Relaxed surfaces of KLu2CuSe4 (Cmcm)

Miller indices refer to the conventional cell with roughly a = 4.0 Å, b = 13.7 Å, c = 14.0 Å. A slab's termination, or an adsorbate's site, needn't be the most stable one. Unless it was free, the lattice is the bulk crystal's, which may come from another functional.

A (130) slab (8 Cu, 8 K, 16 Lu and 32 Se atoms), relaxed in r2SCAN+rVV10 with the first 26 atoms held:
64
Lattice="9.106 0 0 0 14.0489 0 0 0 27.7181" pbc="T T F"
Se 0.065 8.575 11.746
Se 0.065 12.498 11.746
Lu 6.491 7.94 12.059
Lu 6.491 13.134 12.059
Se 3.788 0 12.353
Se 3.788 7.024 12.353
Lu 1.086 0.915 12.647
Lu 1.086 6.109 12.647
Se 7.512 1.551 12.961
Se 7.512 5.473 12.961
Se 1.819 3.512 13.294
K 4.954 3.512 13.382
Cu 5.432 10.537 13.804
Cu 8.592 3.512 13.914
K 9.071 10.537 14.336
Se 3.099 10.537 14.424
Se 6.512 8.575 14.757
Se 6.512 12.498 14.757
Lu 3.832 7.94 15.071
Lu 3.832 13.134 15.071
Se 1.13 0 15.365
Se 1.13 7.024 15.365
Lu 7.533 0.915 15.659
Lu 7.533 6.109 15.659
Se 4.853 1.551 15.973
Se 4.853 5.473 15.973
K 5.203 10.537 8.195
Cu 1.656 10.537 8.305
Se 8.407 10.537 8.315
Se 2.638 8.388 8.391
Se 2.638 12.685 8.391
Lu 0.03 7.959 9.18
Lu 0.03 13.115 9.18
Se 6.424 7.058 9.404
Se 6.424 14.015 9.404
Lu 3.765 0.801 9.751
Se 4.361 3.512 9.847
Lu 3.765 6.223 9.751
Se 1.069 1.542 9.939
Se 1.069 5.482 9.939
K 7.546 3.512 10.1
Cu 8.097 10.537 10.725
Cu 2.175 3.512 10.893
K 2.669 10.537 11.28
Se 5.773 10.537 11.395
Se 8.251 3.512 16.323
K 2.249 3.512 16.438
Cu 2.743 10.537 16.825
Cu 5.927 3.512 16.993
K 6.478 10.537 17.618
Se 3.849 8.567 17.779
Se 3.849 12.507 17.779
Se 0.557 10.537 17.871
Lu 1.154 7.825 17.967
Lu 1.154 13.248 17.967
Se 7.6 0.034 18.314
Se 7.6 6.991 18.314
Lu 4.888 0.934 18.538
Lu 4.888 6.09 18.538
Se 2.28 1.364 19.327
Se 2.28 5.661 19.327
Cu 3.263 3.512 19.413
Se 5.618 3.512 19.403
K 8.821 3.512 19.523

A (001) slab (4 Cu, 4 K, 8 Lu and 16 Se atoms), relaxed in r2SCAN+rVV10:
32
Lattice="4.0175 0 0 0 13.6533 0 0 0 29.6089" pbc="T T F"
Se 2.009 12.74 7.649
Cu 0 11.647 8.045
K 0 1.436 8.151
Se 0 9.884 9.636
Se 2.009 3.42 9.718
Lu 2.009 11.702 10.201
Lu 0 4.974 10.753
Se 0 0 11.269
Se 2.009 6.838 11.358
Lu 2.009 1.754 12.162
Lu 0 8.759 12.151
Se 2.009 10.529 12.798
Se 0 3.562 12.959
Cu 2.009 8.989 14.654
K 0 12.129 14.75
Se 2.009 0.869 14.818
Se 0 7.696 14.791
K 2.009 5.303 14.859
Cu 0 2.162 14.955
Se 2.009 10.388 16.65
Se 0 3.702 16.811
Lu 0 8.581 17.447
Lu 2.009 1.932 17.458
Se 0 0.011 18.251
Se 2.009 6.826 18.34
Lu 2.009 11.801 18.856
Lu 0 4.875 19.408
Se 0 10.247 19.891
Se 2.009 3.057 19.973
K 2.009 8.263 21.458
Cu 2.009 4.821 21.564
Se 0 5.913 21.96

A (011) slab (6 Cu, 6 K, 12 Lu and 24 Se atoms), relaxed in r2SCAN+rVV10 with the first 23 atoms held:
48
Lattice="4.0175 0 0 0 19.5904 0 0 0 30.8954" pbc="T T F"
Lu 2.009 3.858 12.249
Se 0 17.387 12.364
Se 2.009 10.629 12.676
K 0 8.08 12.867
Se 2.009 1.14 12.991
Cu 2.009 18.32 13.324
Lu 0 12.34 13.524
Se 0 4.478 14.2
Se 2.009 14.273 14.2
Lu 0 16.206 14.876
Cu 2.009 10.227 15.076
Se 2.009 7.816 15.409
K 0 0.876 15.533
Se 2.009 17.917 15.724
Se 0 11.16 16.036
Lu 2.009 5.098 16.151
Lu 0 8.615 17.144
Se 2.009 2.554 17.26
Se 0 15.387 17.571
K 2.009 12.838 17.762
Se 0 5.898 17.886
Cu 0 3.487 18.22
Lu 2.009 17.098 18.42
Se 0 6.05 7.644
K 2.009 2.949 8.076
Lu 2.009 7.511 8.739
Se 0 9.623 9.131
Se 2.009 19.391 9.345
Cu 0 5.552 10.02
Lu 2.009 11.371 10.149
K 2.009 16.06 10.326
Se 0 3.172 10.499
Se 0 13.172 10.623
Lu 0 0.324 11.104
Se 2.009 6.442 11.148
Se 2.009 9.279 19.094
Se 0 18.979 19.115
Lu 2.009 1.396 19.627
Se 0 12.489 20.048
Cu 0 15.002 20.009
K 2.009 5.6 20.589
Se 0 2.88 20.654
Lu 0 9.812 21.139
Se 2.009 15.874 21.056
Lu 2.009 13.232 21.567
Se 0 7.418 22.38
Cu 2.009 8.487 22.841
Se 2.009 10.891 22.861

A (131) slab (8 Cu, 8 K, 16 Lu and 32 Se atoms), relaxed in r2SCAN+rVV10 with the first 25 atoms held:
64
Lattice="9.106 0 0 2.6587 14.3682 0 0 0 27.5768" pbc="T T F"
Se 3.788 12.474 11.644
Lu 10.192 13.307 12.123
Cu 5.432 8.736 12.326
Se 7.512 13.863 12.563
Se 6.512 6.618 12.848
K 9.071 8.624 12.847
Se 3.099 8.606 12.933
Lu 3.832 5.931 13.021
Se 1.13 4.974 13.117
Lu 7.533 4.018 13.212
Se 8.266 1.343 13.301
K 2.295 1.325 13.386
Se 4.853 3.33 13.386
Se 6.512 10.454 13.67
Cu 5.934 1.213 13.907
Lu 3.832 11.01 14.11
Se 10.236 11.843 14.589
Lu 7.533 12.676 15.068
Cu 2.773 8.104 15.271
Se 4.853 13.232 15.508
Se 3.853 5.987 15.793
K 6.412 7.993 15.792
Se 9.546 7.974 15.878
Lu 1.174 5.299 15.966
Se 7.577 4.343 16.062
Se 2.463 12.022 7.553
Lu 9.181 12.555 8.531
Se 6.444 13.072 8.761
Lu 3.738 13.755 9.215
Se 9.059 7.057 9.424
K 2.596 9.099 9.458
Se 7.506 0.275 9.718
Se 1.698 2.063 9.859
Cu 8.05 9.115 9.869
Se 5.728 9.194 9.934
K 4.84 2.082 10.221
Se 3.754 5.613 10.234
Lu 6.452 6.508 10.209
Se 7.503 3.961 10.441
Lu 1.096 4.712 10.398
Se 9.227 11.004 10.7
Cu 8.72 1.933 11.025
Lu 6.495 11.609 11.123
Se 2.151 2.638 16.22
Lu 4.861 3.372 16.163
Se 5.592 0.697 16.256
K 8.679 0.658 16.382
Se 3.796 9.792 16.674
Cu 3.268 0.559 16.905
Lu 10.204 10.545 16.96
Se 7.583 11.245 17.461
Lu 4.885 12.078 17.89
Cu 8.888 7.156 17.961
Se 1.2 5.292 18.732
Lu 7.554 4.496 18.793
Se 11.371 12.301 18.752
Lu 2.184 2.709 18.889
Se 4.891 3.577 18.928
K 3.923 6.93 18.953
Se 2.962 0.016 19.254
Se 7.009 7.056 19.266
Cu 3.269 14.366 19.29
K 6.154 0.005 19.401
Se 8.725 2.094 19.652
